Relaxed crystal structures

NaSrAs (P63/mmc), relaxed in r2SCAN:
{"group": "P6_3/mmc", "cell": {"a": 4.851, "c": 7.896}, "sites": [["Sr", "2a", 0, 0, 0], ["Na", "2c", "1/3", "2/3", 0.25], ["As", "2d", "1/3", "2/3", 0.75]]}

Sr2ZnAs2 (Pmmn), relaxed in r2SCAN:
{"group": "Pmmn", "origin": 2, "cell": {"a": 4.308, "b": 8.082, "c": 7.794}, "sites": [["Sr", "4e", 0.25, -0.0073, 0.2766], ["Zn", "2b", 0.25, 0.75, 0.9104], ["As", "2b", 0.25, 0.75, 0.5999], ["As", "2a", 0.25, 0.25, 0.9249]]}

SrAgAs (P63/mmc), relaxed in PBEsol:
{"group": "P6_3/mmc", "cell": {"a": 4.487, "c": 8.282}, "sites": [["Sr", "2a", 0, 0, 0], ["Ag", "2c", "1/3", "2/3", 0.25], ["As", "2d", "1/3", "2/3", 0.75]]}
